Relaxed structures: R3m NiS(11-20) on Fm-3m TaN(100)

5 cells of NiS(11-20) on 9 of TaN(100), with [1-10-4] along [01-3]; the film is strained by +1.6% and +0.1% in the plane and −0.5% along its normal. The learned potential PET-MAD placed the film on the substrate, for up to three pairs of terminations. DFT then relaxed up to 6 Å on each side of the interface, with the rest of the substrate held and the rest of the film rigid, and the same atoms of each slab alone.

The interface (54 N, 45 Ni, 45 S and 54 Ta atoms), relaxed in r2SCAN+rVV10:
198
Lattice="3.1032 6.2063 0 -12.4126 3.1032 0 0 0 40.32" pbc="T T F"
N -9.587 3.003 6.983
N -6.484 3.003 6.983
N -3.381 3.003 6.983
N -0.277 3.003 6.983
N -9.587 6.106 6.983
N -6.484 6.106 6.983
N -3.381 6.106 6.983
N -0.277 6.106 6.983
N 2.826 6.106 6.983
Ta -4.934 1.448 7.344
Ta -1.831 1.448 7.344
Ta -11.14 4.551 7.344
Ta -8.037 4.551 7.344
Ta -4.934 4.551 7.344
Ta -1.831 4.551 7.344
Ta 1.272 4.551 7.344
Ta -8.037 7.654 7.344
Ta -4.934 7.654 7.344
Ta -9.547 3.025 9.269
Ta -6.444 3.025 9.269
Ta -3.341 3.025 9.269
Ta -0.238 3.025 9.269
Ta -9.547 6.128 9.269
Ta -6.444 6.128 9.269
Ta -3.341 6.128 9.269
Ta -0.238 6.128 9.269
Ta 2.865 6.128 9.269
N -4.892 1.476 9.52
N -1.789 1.476 9.52
N -11.098 4.58 9.52
N -7.995 4.58 9.52
N -4.892 4.579 9.52
N -1.789 4.579 9.52
N 1.314 4.579 9.52
N -7.995 7.683 9.52
N -4.892 7.683 9.52
N -9.61 3.011 11.524
N -6.507 3.011 11.524
N -3.404 3.011 11.524
N -0.301 3.011 11.524
N -9.61 6.114 11.524
N -6.507 6.114 11.524
N -3.404 6.114 11.524
N -0.301 6.114 11.524
N 2.802 6.114 11.524
Ta -4.947 1.462 11.735
Ta -1.844 1.462 11.735
Ta -11.154 4.565 11.735
Ta -8.05 4.565 11.735
Ta -4.947 4.565 11.735
Ta -1.844 4.565 11.735
Ta 1.259 4.565 11.735
Ta -8.05 7.668 11.735
Ta -4.947 7.668 11.735
Ta -3.253 2.949 13.716
Ta -0.27 2.936 13.718
Ta -9.477 3.18 13.712
Ta -6.5 3.169 13.743
Ta -3.303 6.131 13.736
Ta 2.956 6.119 13.746
N 1.21 4.627 13.821
Ta -6.3 6.096 13.763
Ta -9.526 6.221 13.768
Ta -0.335 6.218 13.753
N -7.806 7.69 13.83
N -4.987 1.605 13.937
N -4.764 4.491 13.941
N -4.861 7.77 13.916
N -1.746 1.373 14.015
N -1.764 4.542 13.969
N -11.055 4.638 14.003
N -7.977 4.73 14.046
Ta 1.484 4.583 15.925
N 2.772 6.276 15.947
Ta -8.15 7.726 15.943
N -9.519 2.955 15.962
N -6.427 3.027 16.012
N -0.198 3.026 16.006
N -3.391 3.145 15.956
N -0.212 6.008 16.016
N -6.611 6.191 16.008
N -3.194 6.193 15.981
Ta -4.679 1.502 16.086
Ta -4.929 4.736 16.116
N -9.56 6.053 16.099
Ta -4.892 7.491 16.054
Ta -1.896 1.516 16.228
Ta -11.103 4.479 16.239
Ta -1.821 4.525 16.211
Ta -8.024 4.552 16.265
N 1.328 4.553 18.009
N -7.965 7.669 18.02
N -4.851 7.692 18.145
N -4.925 1.518 18.156
Ta -9.558 3.11 18.204
Ta -3.326 5.997 18.153
Ta -6.484 6.053 18.209
Ta -0.262 6.057 18.18
Ta 2.907 6.114 18.159
Ta -3.19 3.05 18.344
Ta -0.254 3.095 18.298
Ta -6.481 3.211 18.269
N -4.829 4.492 18.324
N -1.775 4.618 18.449
Ta -9.477 6.018 18.357
N -1.778 1.315 18.498
N -11.114 4.627 18.47
N -8.01 4.572 18.59
Ni -4.822 7.105 20.14
Ni -1.8 7.425 20.08
Ni -1.529 2.035 20.331
S -9.54 8.191 20.466
S -6.484 2.655 20.633
S -6.484 8.427 20.57
S -3.405 2.993 20.714
S -0.061 3.639 20.668
Ni -7.983 6.769 20.652
Ni -10.398 6.266 20.888
S -4.949 5.788 21.924
S -1.854 6.292 21.931
S -1.868 0.838 22.142
S -8.075 5.184 22.068
S -11.093 4.569 22.157
Ni -6.223 3.909 22.434
Ni -3.15 4.482 22.4
Ni -0.027 5.105 22.435
Ni -9.307 3.283 22.506
Ni -9.317 8.918 22.53
Ni -3.61 1.018 23.626
Ni -6.655 6.014 23.646
Ni -3.579 6.608 23.59
Ni -0.466 1.683 23.736
S -7.493 2.493 23.677
S -4.416 3.108 23.695
S -1.311 3.736 23.707
S 1.816 4.371 23.713
Ni -9.736 5.395 23.733
S -7.482 8.087 23.711
Ni -6.232 3.894 24.907
Ni -3.132 4.51 24.901
Ni -0.039 5.137 24.923
Ni -9.328 3.268 24.956
Ni -9.327 8.869 24.96
S -4.916 5.817 25.231
S -1.843 6.439 25.23
S -1.825 0.837 25.286
S -11.122 4.583 25.294
S -8.006 5.205 25.269
S -6.461 2.722 26.814
S -3.358 3.343 26.814
S -0.255 3.963 26.814
S -9.565 7.687 26.814
S -6.461 8.308 26.814
Ni -4.673 1.405 27.156
Ni -1.57 2.026 27.156
Ni -10.879 5.75 27.156
Ni -7.776 6.37 27.156
Ni -4.673 6.991 27.156
S 0.263 1.255 28.394
Ni -8.185 2.91 28.394
Ni -5.082 3.53 28.394
Ni -1.979 4.151 28.394
Ni 1.124 4.771 28.394
S -9.047 4.979 28.394
S -5.944 5.599 28.394
S -2.84 6.22 28.394
S 0.263 6.841 28.394
Ni -8.185 8.495 28.394
Ni -4.641 1.413 29.618
Ni -1.538 2.034 29.618
Ni -10.848 5.758 29.618
Ni -7.744 6.378 29.618
Ni -4.641 6.999 29.618
S -6.551 2.729 29.944
S -3.448 3.35 29.944
S -0.345 3.971 29.944
S -9.654 7.694 29.944
S -6.551 8.315 29.944
S -1.381 1.121 31.641
S -10.691 4.845 31.641
S -7.588 5.465 31.641
S -4.485 6.086 31.641
S -1.381 6.707 31.641
Ni -9.941 2.894 31.949
Ni -6.838 3.515 31.949
Ni -3.735 4.135 31.949
Ni -0.631 4.756 31.949
Ni 2.472 5.377 31.949
Ni -3.17 1.899 32.562
Ni -0.067 2.519 32.562
Ni -9.376 6.243 32.562
Ni -6.273 6.864 32.562
Ni -3.17 7.484 32.562
S -8.141 2.367 33.304
S -5.038 2.987 33.304
S -1.935 3.608 33.304
S 1.169 4.229 33.304
S -8.141 7.952 33.304

The slab of Fm-3m TaN(100) alone (54 N and 54 Ta atoms), relaxed in r2SCAN+rVV10:
108
Lattice="3.1032 6.2063 0 -12.4126 3.1032 0 0 0 25.6" pbc="T T F"
N -9.587 3.003 7.037
N -6.484 3.003 7.037
N -3.381 3.003 7.037
N -0.277 3.003 7.037
N -9.587 6.106 7.037
N -6.484 6.106 7.037
N -3.381 6.106 7.037
N -0.277 6.106 7.037
N 2.826 6.106 7.037
Ta -4.934 1.448 7.398
Ta -1.831 1.448 7.398
Ta -11.14 4.551 7.398
Ta -8.037 4.551 7.398
Ta -4.934 4.551 7.398
Ta -1.831 4.551 7.398
Ta 1.272 4.551 7.398
Ta -8.037 7.654 7.398
Ta -4.934 7.654 7.398
Ta -9.547 3.025 9.323
Ta -6.444 3.025 9.323
Ta -3.341 3.025 9.323
Ta -0.238 3.025 9.323
Ta -9.547 6.128 9.323
Ta -6.444 6.128 9.323
Ta -3.341 6.128 9.323
Ta -0.238 6.128 9.323
Ta 2.865 6.128 9.323
N -4.892 1.476 9.575
N -1.789 1.476 9.575
N -11.098 4.58 9.575
N -7.995 4.58 9.575
N -4.892 4.579 9.575
N -1.789 4.579 9.575
N 1.314 4.579 9.575
N -7.995 7.683 9.575
N -4.892 7.683 9.575
N -9.61 3.011 11.578
N -6.507 3.011 11.578
N -3.404 3.011 11.578
N -0.301 3.011 11.578
N -9.61 6.114 11.578
N -6.507 6.114 11.578
N -3.404 6.114 11.578
N -0.301 6.114 11.578
N 2.802 6.114 11.578
Ta -4.947 1.462 11.789
Ta -1.844 1.462 11.789
Ta -11.154 4.565 11.789
Ta -8.05 4.565 11.789
Ta -4.947 4.565 11.789
Ta -1.844 4.565 11.789
Ta 1.259 4.565 11.789
Ta -8.05 7.668 11.789
Ta -4.947 7.668 11.789
Ta -0.012 0.13 13.756
Ta -9.327 3.241 13.754
Ta -6.219 3.235 13.754
Ta -3.115 3.235 13.755
Ta -0.017 3.24 13.754
Ta -9.323 6.34 13.755
Ta -6.217 6.337 13.753
Ta -3.121 6.343 13.756
Ta -0.012 6.34 13.753
N -4.672 1.677 14.047
N -1.571 1.679 14.046
N -10.886 4.788 14.048
N -7.775 4.781 14.045
N -4.675 4.782 14.048
N -1.576 4.789 14.046
N 1.533 4.78 14.046
N -7.777 7.885 14.048
N -4.68 7.892 14.045
N -0.098 0.052 16.031
N -9.416 3.175 16.028
N -6.304 3.153 16.028
N -3.195 3.167 16.031
N -0.113 3.162 16.027
N -9.4 6.267 16.032
N -6.304 6.261 16.025
N -3.213 6.27 16.033
N -0.093 6.267 16.025
Ta -4.75 1.611 16.247
Ta -1.65 1.609 16.247
Ta -10.963 4.725 16.246
Ta -7.854 4.713 16.246
Ta -4.758 4.711 16.248
Ta -1.644 4.727 16.247
Ta 1.442 4.709 16.246
Ta -7.845 7.819 16.248
Ta -4.763 7.825 16.245
Ta -0.041 0.106 18.177
Ta -9.363 3.207 18.178
Ta -6.238 3.213 18.178
Ta -3.156 3.212 18.178
Ta -0.043 3.203 18.178
Ta -9.35 6.321 18.178
Ta -6.254 6.312 18.177
Ta -3.147 6.309 18.179
Ta -0.043 6.319 18.177
N -4.704 1.652 18.57
N -1.6 1.66 18.562
N -10.906 4.764 18.567
N -7.809 4.753 18.556
N -4.702 4.768 18.573
N -1.597 4.757 18.56
N 1.501 4.762 18.56
N -7.805 7.861 18.574
N -4.701 7.869 18.552

The strained slab of R3m NiS(11-20) alone (45 Ni and 45 S atoms), relaxed in r2SCAN+rVV10:
90
Lattice="3.1032 6.2063 0 -12.4126 3.1032 0 0 0 25.92" pbc="T T F"
S -8.956 2.264 6.533
S -5.853 2.884 6.533
S -2.75 3.505 6.533
S 0.354 4.126 6.533
S -8.956 7.849 6.533
Ni -4.046 2.048 7.425
Ni -0.943 2.669 7.425
Ni -10.253 6.393 7.426
Ni -7.15 7.013 7.425
Ni -4.047 7.634 7.425
S -2.173 0.896 8.096
S -11.483 4.62 8.096
S -8.379 5.241 8.096
S -5.276 5.861 8.096
S -2.173 6.482 8.095
Ni -9.148 3.174 8.534
Ni -6.045 3.795 8.533
Ni -2.942 4.415 8.533
Ni 0.161 5.036 8.534
Ni -9.148 8.76 8.534
S -7.38 2.473 9.712
S -4.277 3.094 9.712
S -1.174 3.715 9.712
S 1.929 4.335 9.712
S -7.38 8.059 9.712
Ni -3.612 0.989 9.805
Ni -0.509 1.61 9.805
Ni -9.819 5.333 9.805
Ni -6.716 5.954 9.805
Ni -3.613 6.575 9.805
Ni -9.331 3.23 10.997
Ni -6.228 3.851 10.997
Ni -3.125 4.471 10.997
Ni -0.022 5.092 10.997
Ni -9.331 8.816 10.997
S -1.837 0.812 11.335
S -11.146 4.536 11.335
S -8.043 5.157 11.335
S -4.94 5.777 11.335
S -1.837 6.398 11.335
S -6.484 2.695 12.878
S -3.381 3.315 12.878
S -0.277 3.936 12.878
S -9.587 7.66 12.878
S -6.484 8.28 12.878
Ni -4.695 1.378 13.221
Ni -1.592 1.999 13.221
Ni -10.901 5.723 13.221
Ni -7.798 6.343 13.221
Ni -4.695 6.964 13.221
S 0.24 1.228 14.458
Ni -8.207 2.882 14.458
Ni -5.104 3.503 14.458
Ni -2.001 4.124 14.458
Ni 1.102 4.744 14.458
S -9.069 4.952 14.458
S -5.966 5.572 14.458
S -2.863 6.193 14.458
S 0.24 6.814 14.458
Ni -8.207 8.468 14.458
Ni -4.663 1.386 15.682
Ni -1.56 2.007 15.682
Ni -10.87 5.731 15.682
Ni -7.767 6.351 15.682
Ni -4.663 6.972 15.682
S -6.573 2.702 16.008
S -3.47 3.323 16.008
S -0.367 3.944 16.008
S -9.676 7.667 16.008
S -6.573 8.288 16.008
S -1.404 1.094 17.705
S -10.713 4.818 17.705
S -7.61 5.438 17.705
S -4.507 6.059 17.705
S -1.404 6.679 17.705
Ni -9.963 2.867 18.013
Ni -6.86 3.487 18.013
Ni -3.757 4.108 18.013
Ni -0.654 4.729 18.013
Ni 2.449 5.349 18.013
Ni -3.192 1.871 18.626
Ni -0.089 2.492 18.626
Ni -9.398 6.216 18.626
Ni -6.295 6.837 18.626
Ni -3.192 7.457 18.626
S -8.163 2.339 19.368
S -5.06 2.96 19.368
S -1.957 3.581 19.368
S 1.146 4.201 19.368
S -8.163 7.925 19.368

The interface (54 N, 45 Ni, 45 S and 54 Ta atoms), relaxed in r2SCAN+rVV10:
198
Lattice="3.1032 6.2063 0 -12.4126 3.1032 0 0 0 40.32" pbc="T T F"
N -9.587 3.003 7.134
N -6.484 3.003 7.134
N -3.381 3.003 7.134
N -0.277 3.003 7.134
N -9.587 6.106 7.134
N -6.484 6.106 7.134
N -3.381 6.106 7.134
N -0.277 6.106 7.134
N 2.826 6.106 7.134
Ta -4.934 1.448 7.495
Ta -1.831 1.448 7.495
Ta -11.14 4.551 7.495
Ta -8.037 4.551 7.495
Ta -4.934 4.551 7.495
Ta -1.831 4.551 7.495
Ta 1.272 4.551 7.495
Ta -8.037 7.654 7.495
Ta -4.934 7.654 7.495
Ta -9.547 3.025 9.42
Ta -6.444 3.025 9.42
Ta -3.341 3.025 9.42
Ta -0.238 3.025 9.42
Ta -9.547 6.128 9.42
Ta -6.444 6.128 9.42
Ta -3.341 6.128 9.42
Ta -0.238 6.128 9.42
Ta 2.865 6.128 9.42
N -4.892 1.476 9.672
N -1.789 1.476 9.672
N -11.098 4.58 9.672
N -7.995 4.58 9.672
N -4.892 4.579 9.672
N -1.789 4.579 9.672
N 1.314 4.579 9.672
N -7.995 7.683 9.672
N -4.892 7.683 9.672
N -9.61 3.011 11.675
N -6.507 3.011 11.675
N -3.404 3.011 11.675
N -0.301 3.011 11.675
N -9.61 6.114 11.675
N -6.507 6.114 11.675
N -3.404 6.114 11.675
N -0.301 6.114 11.675
N 2.802 6.114 11.675
Ta -4.947 1.462 11.886
Ta -1.844 1.462 11.886
Ta -11.154 4.565 11.886
Ta -8.05 4.565 11.886
Ta -4.947 4.565 11.886
Ta -1.844 4.565 11.886
Ta 1.259 4.565 11.886
Ta -8.05 7.668 11.886
Ta -4.947 7.668 11.886
Ta -9.706 2.942 13.871
Ta -3.184 2.973 13.93
Ta -6.478 3.075 13.908
Ta -0.343 3.085 13.882
N -4.727 4.556 13.941
Ta 2.941 6.017 13.871
Ta -6.424 6.056 13.948
Ta -9.63 6.22 13.882
Ta -0.259 6.23 13.883
Ta -3.361 6.335 13.86
N -8.177 4.559 13.995
N -1.863 4.751 14.023
N -1.656 1.357 14.107
N -11.162 4.627 14.064
N 1.227 4.634 14.147
N -4.863 1.59 14.186
N -7.992 7.538 14.225
N -4.991 7.743 14.195
Ta -5.069 4.597 16.042
N -9.562 3.082 16.127
N -3.47 3.08 16.14
N -0.136 3.074 16.133
Ta -1.78 4.445 16.144
Ta -7.939 4.644 16.135
N -9.584 6.123 16.098
N -3.402 6.101 16.111
N -0.256 6.123 16.129
N 2.823 6.152 16.125
N -6.481 2.982 16.157
Ta -1.837 1.556 16.272
Ta -11.197 4.535 16.265
N -6.482 6.223 16.343
Ta -4.94 1.448 16.422
Ta 1.412 4.607 16.389
Ta -4.93 7.721 16.446
Ta -8.02 7.716 16.479
N -4.885 4.599 18.113
N -8.081 4.587 18.202
N -1.803 4.6 18.228
Ta -0.439 2.937 18.318
N -11.046 4.633 18.32
Ta -3.289 6.158 18.323
Ta -3.354 2.934 18.387
Ta -9.519 3.009 18.398
Ta -6.507 3.014 18.378
Ta 2.949 6.036 18.437
Ta -0.252 6.253 18.395
N -1.756 1.362 18.511
N 1.285 4.45 18.534
N -8.42 7.19 18.515
Ta -6.47 6.163 18.579
N -4.935 1.504 18.793
N -4.808 7.571 18.773
Ta -9.718 5.885 19.364
Ni -7.864 7.758 20.249
Ni 0.541 3.904 20.447
Ni -5.08 2.594 20.573
S -6.265 4.58 20.571
Ni -5.431 8.082 20.572
S -3.189 5.319 20.716
S -0.083 0.085 20.824
Ni -2.443 3.28 20.824
S -9.397 3.886 20.803
S -0.155 5.947 20.81
Ni -11.268 4.803 21.646
Ni -8.071 5.469 21.602
Ni -1.862 1.099 21.833
Ni -4.99 6.042 21.79
S -9.986 6.608 21.792
Ni -1.928 6.699 21.865
S -6.758 1.789 22.012
S -0.606 2.989 22.062
S -6.761 7.252 22.149
S -3.666 2.264 22.253
S -11.449 3.618 23.689
S -8.351 4.274 23.669
S -5.242 4.825 23.677
S -2.139 5.471 23.732
S 1.002 6.058 23.709
Ni -6.569 2.924 23.987
Ni -0.318 4.15 24.012
Ni -9.596 7.901 24.035
Ni -6.534 8.507 24.013
Ni -3.44 3.536 24.05
S 1.534 3.388 25.213
S -4.7 7.736 25.244
Ni -0.739 0.701 25.282
S -4.713 2.142 25.286
S -1.587 2.768 25.263
Ni -10.048 4.416 25.254
Ni -6.947 5.033 25.255
Ni -3.861 5.66 25.267
Ni -0.732 6.271 25.286
S -7.799 7.11 25.26
Ni -6.535 2.917 26.505
Ni -3.432 3.537 26.505
Ni -0.329 4.158 26.505
Ni -9.638 7.882 26.505
Ni -6.535 8.502 26.505
S -11.426 3.612 26.845
S -8.323 4.233 26.845
S -5.22 4.854 26.845
S -2.117 5.474 26.845
S 0.986 6.095 26.845
S -6.771 1.75 28.396
S -3.668 2.371 28.396
S -0.565 2.991 28.396
S -9.874 6.715 28.396
S -6.771 7.336 28.396
Ni -1.848 1.084 28.737
Ni -11.158 4.807 28.737
Ni -8.055 5.428 28.737
Ni -4.951 6.049 28.737
Ni -1.848 6.669 28.737
S 0.038 0.307 29.942
S -9.271 4.031 29.942
S -6.168 4.652 29.942
S -3.065 5.272 29.942
S 0.038 5.893 29.942
Ni -5.472 2.541 29.981
Ni -2.369 3.162 29.981
Ni 0.734 3.782 29.981
Ni -8.575 7.506 29.981
Ni -5.472 8.127 29.981
Ni -1.73 0.983 31.217
Ni -11.04 4.707 31.217
Ni -7.937 5.328 31.217
Ni -4.834 5.948 31.217
Ni -1.73 6.569 31.217
S -3.933 2.372 31.636
S -0.83 2.992 31.636
S -10.139 6.716 31.636
S -7.036 7.337 31.636
S -3.933 7.957 31.636
Ni -8.883 2.752 32.505
Ni -5.78 3.372 32.505
Ni -2.677 3.993 32.505
Ni 0.426 4.613 32.505
Ni -8.883 8.337 32.505
S -10.714 3.712 33.167
S -7.611 4.333 33.167
S -4.507 4.953 33.167
S -1.404 5.574 33.167
S 1.699 6.195 33.167

The strained slab of R3m NiS(11-20) alone (45 Ni and 45 S atoms), relaxed in r2SCAN+rVV10:
90
Lattice="3.1032 6.2063 0 -12.4126 3.1032 0 0 0 26.88" pbc="T T F"
S -9.903 3.82 6.96
S -3.75 5.034 6.952
S -0.619 0.324 7.201
S -0.704 5.88 7.175
S -6.908 4.807 7.287
Ni -7.991 2.91 7.827
Ni -5.064 3.455 7.796
Ni -1.883 4.073 7.771
Ni -8.078 8.416 7.782
Ni 1.22 4.788 7.871
Ni -11.514 4.484 8.41
Ni -8.844 5.037 8.446
Ni -5.293 5.759 8.418
Ni -2.618 6.223 8.421
Ni -2.429 0.789 8.463
S -0.054 3.309 8.729
S -6.232 7.692 8.732
S -6.277 2.031 8.793
S -3.223 2.721 8.761
S -9.399 7.058 8.767
S -11.464 3.67 10.437
S -5.265 4.93 10.442
S -2.187 5.525 10.441
S 0.919 6.203 10.449
S -8.411 4.32 10.451
Ni -9.528 2.39 10.782
Ni -6.437 3.01 10.783
Ni -3.332 3.632 10.795
Ni -0.218 4.256 10.767
Ni -9.54 7.982 10.787
Ni -0.723 0.778 11.992
S -4.611 2.23 11.98
S -1.501 2.856 11.976
S 1.595 3.477 11.979
Ni -10.04 4.5 12.007
Ni -6.934 5.121 11.982
Ni -3.828 5.74 12.008
Ni -0.733 6.361 11.987
S -7.711 7.198 11.979
S -4.611 7.819 11.987
Ni -6.481 2.993 13.248
Ni -3.377 3.613 13.248
Ni -0.274 4.234 13.248
Ni -9.584 7.958 13.248
Ni -6.481 8.579 13.248
S -11.372 3.689 13.588
S -8.269 4.309 13.588
S -5.166 4.93 13.588
S -2.063 5.55 13.588
S 1.041 6.171 13.588
S -6.717 1.826 15.139
S -3.614 2.447 15.139
S -0.511 3.067 15.139
S -9.82 6.791 15.139
S -6.717 7.412 15.139
Ni -1.794 1.16 15.48
Ni -11.103 4.884 15.48
Ni -8 5.504 15.48
Ni -4.897 6.125 15.48
Ni -1.794 6.745 15.48
S 0.093 0.383 16.685
Ni -5.417 2.617 16.725
Ni -2.314 3.238 16.725
Ni 0.789 3.858 16.725
S -9.217 4.107 16.685
S -6.114 4.728 16.685
S -3.011 5.348 16.685
S 0.093 5.969 16.685
Ni -8.521 7.582 16.725
Ni -5.417 8.203 16.725
Ni -1.676 1.06 17.96
Ni -10.986 4.783 17.96
Ni -7.882 5.404 17.96
Ni -4.779 6.025 17.96
Ni -1.676 6.645 17.96
S -6.981 1.827 18.379
S -3.878 2.448 18.379
S -0.775 3.069 18.379
S -10.085 6.792 18.379
S -6.981 7.413 18.379
Ni -8.829 2.828 19.249
Ni -5.726 3.449 19.249
Ni -2.622 4.069 19.249
Ni 0.481 4.69 19.249
Ni -8.829 8.414 19.249
S -10.659 3.788 19.91
S -7.556 4.409 19.91
S -4.453 5.03 19.91
S -1.35 5.65 19.91
S 1.753 6.271 19.91

The interface (54 N, 45 Ni, 45 S and 54 Ta atoms), relaxed in r2SCAN+rVV10:
198
Lattice="3.1032 6.2063 0 -12.4126 3.1032 0 0 0 40.32" pbc="T T F"
N -9.587 3.003 6.843
N -6.484 3.003 6.843
N -3.381 3.003 6.843
N -0.277 3.003 6.843
N -9.587 6.106 6.843
N -6.484 6.106 6.843
N -3.381 6.106 6.843
N -0.277 6.106 6.843
N 2.826 6.106 6.843
Ta -4.934 1.448 7.204
Ta -1.831 1.448 7.204
Ta -11.14 4.551 7.204
Ta -8.037 4.551 7.204
Ta -4.934 4.551 7.204
Ta -1.831 4.551 7.204
Ta 1.272 4.551 7.204
Ta -8.037 7.654 7.204
Ta -4.934 7.654 7.204
Ta -9.547 3.025 9.129
Ta -6.444 3.025 9.129
Ta -3.341 3.025 9.129
Ta -0.238 3.025 9.129
Ta -9.547 6.128 9.129
Ta -6.444 6.128 9.129
Ta -3.341 6.128 9.129
Ta -0.238 6.128 9.129
Ta 2.865 6.128 9.129
N -4.892 1.476 9.38
N -1.789 1.476 9.38
N -11.098 4.58 9.38
N -7.995 4.58 9.38
N -4.892 4.579 9.38
N -1.789 4.579 9.38
N 1.314 4.579 9.38
N -7.995 7.683 9.38
N -4.892 7.683 9.38
N -9.61 3.011 11.384
N -6.507 3.011 11.384
N -3.404 3.011 11.384
N -0.301 3.011 11.384
N -9.61 6.114 11.384
N -6.507 6.114 11.384
N -3.404 6.114 11.384
N -0.301 6.114 11.384
N 2.802 6.114 11.384
Ta -4.947 1.462 11.595
Ta -1.844 1.462 11.595
Ta -11.154 4.565 11.595
Ta -8.05 4.565 11.595
Ta -4.947 4.565 11.595
Ta -1.844 4.565 11.595
Ta 1.259 4.565 11.595
Ta -8.05 7.668 11.595
Ta -4.947 7.668 11.595
Ta -6.366 3.027 13.623
Ta -9.66 3.145 13.611
Ta -3.295 3.225 13.56
Ta -0.268 3.199 13.58
Ta -9.488 6.034 13.572
Ta -6.459 6.054 13.57
Ta -0.079 6.112 13.6
Ta 2.838 6.144 13.604
Ta -3.332 6.215 13.635
N -4.711 1.494 13.673
N -1.783 1.623 13.745
N -5.006 7.752 13.684
N 1.433 4.502 13.847
N -11.238 4.7 13.775
N -7.995 7.656 13.784
N -7.951 4.492 13.872
N -4.878 4.643 13.925
N -1.758 4.738 13.916
Ta -5.029 1.51 15.772
N -9.627 6.212 15.786
N 3.032 6.187 15.825
Ta -4.746 7.685 15.796
Ta -1.746 1.326 15.876
N -9.531 2.92 15.851
N -3.329 3.017 15.882
N -6.493 3.148 15.912
N -0.205 3.054 15.888
Ta -10.917 4.607 15.938
N -6.417 6.176 15.904
N -0.338 6.204 15.858
Ta 1.319 4.74 16.04
N -3.327 6.065 15.957
Ta -8.084 7.6 16.007
Ta -8.059 4.638 16.082
Ta -4.897 4.578 16.174
Ta -1.775 4.589 16.153
N -4.853 1.489 17.859
N -1.773 1.521 17.937
N -4.885 7.691 17.879
Ta -9.498 3.15 17.98
N -11.137 4.595 18.038
Ta 2.747 6.082 18.002
Ta -6.377 3.071 18.089
Ta -3.327 3.106 18.102
Ta -0.204 3.17 18.115
Ta -9.427 6.128 18.102
Ta -0.261 6.065 18.062
N -7.914 7.776 18.1
Ta -6.409 6.047 18.166
Ta -3.283 6.076 18.176
N 1.357 4.539 18.298
N -7.94 4.531 18.391
N -4.847 4.582 18.499
N -1.785 4.572 18.471
S -3.259 7.615 20.32
S -3.262 2.081 20.443
S -0.159 2.592 20.526
S -9.465 6.249 20.545
S -6.38 6.927 20.485
Ni -1.4 6.546 20.947
Ni -1.432 0.88 20.994
Ni -10.748 4.58 21.134
Ni -7.616 5.215 21.141
Ni -4.522 5.913 21.054
S -2.698 5.082 21.926
S 0.345 5.669 21.944
S -12.096 3.144 22.009
S -8.954 3.762 22.028
S -5.801 4.416 22.004
Ni -5.447 2.316 22.318
Ni -2.31 2.971 22.285
Ni 0.689 3.581 22.357
Ni -8.592 7.282 22.387
Ni -5.492 7.9 22.417
Ni -2.063 0.901 23.542
Ni -11.428 4.621 23.601
Ni -8.333 5.226 23.617
Ni -5.174 5.849 23.605
Ni -2.045 6.483 23.554
S -3.839 2.157 23.805
S -0.78 2.768 23.848
S -10.104 6.491 23.843
S -3.836 7.737 23.812
S -6.978 7.086 23.855
S -11.662 3.376 25.395
S -8.561 3.991 25.401
S -5.449 4.616 25.396
S -2.344 5.251 25.378
S 0.756 5.867 25.376
Ni -6.766 2.685 25.732
Ni -3.662 3.306 25.732
Ni -0.559 3.927 25.732
Ni -9.869 7.651 25.732
Ni -6.766 8.271 25.732
Ni -0.968 0.466 26.97
S -4.933 1.915 26.969
S -1.83 2.535 26.969
S 1.273 3.156 26.969
Ni -10.278 4.19 26.97
Ni -7.175 4.81 26.97
Ni -4.071 5.431 26.97
Ni -0.968 6.052 26.97
S -8.036 6.88 26.969
S -4.933 7.5 26.969
Ni -6.766 2.686 28.209
Ni -3.663 3.307 28.209
Ni -0.56 3.927 28.209
Ni -9.869 7.651 28.209
Ni -6.766 8.272 28.209
S -11.658 3.382 28.549
S -8.554 4.002 28.549
S -5.451 4.623 28.549
S -2.348 5.244 28.549
S 0.755 5.864 28.549
S -3.823 2.186 30.125
S -0.719 2.807 30.125
S -10.029 6.531 30.125
S -6.926 7.151 30.125
S -3.823 7.772 30.125
Ni -2.121 0.871 30.331
Ni -11.43 4.595 30.331
Ni -8.327 5.216 30.331
Ni -5.224 5.836 30.331
Ni -2.121 6.457 30.331
Ni -5.404 2.289 31.655
Ni -2.301 2.91 31.655
Ni 0.802 3.53 31.655
Ni -8.508 7.254 31.655
Ni -5.404 7.875 31.655
S -11.973 3.155 31.949
S -8.87 3.776 31.949
S -5.767 4.396 31.949
S -2.664 5.017 31.949
S 0.439 5.637 31.949
Ni -1.343 0.913 32.783
Ni -10.653 4.637 32.783
Ni -7.549 5.257 32.783
Ni -4.446 5.878 32.783
Ni -1.343 6.499 32.783
S -3.184 1.945 33.464
S -0.08 2.566 33.464
S -9.39 6.289 33.464
S -6.287 6.91 33.464
S -3.184 7.531 33.464
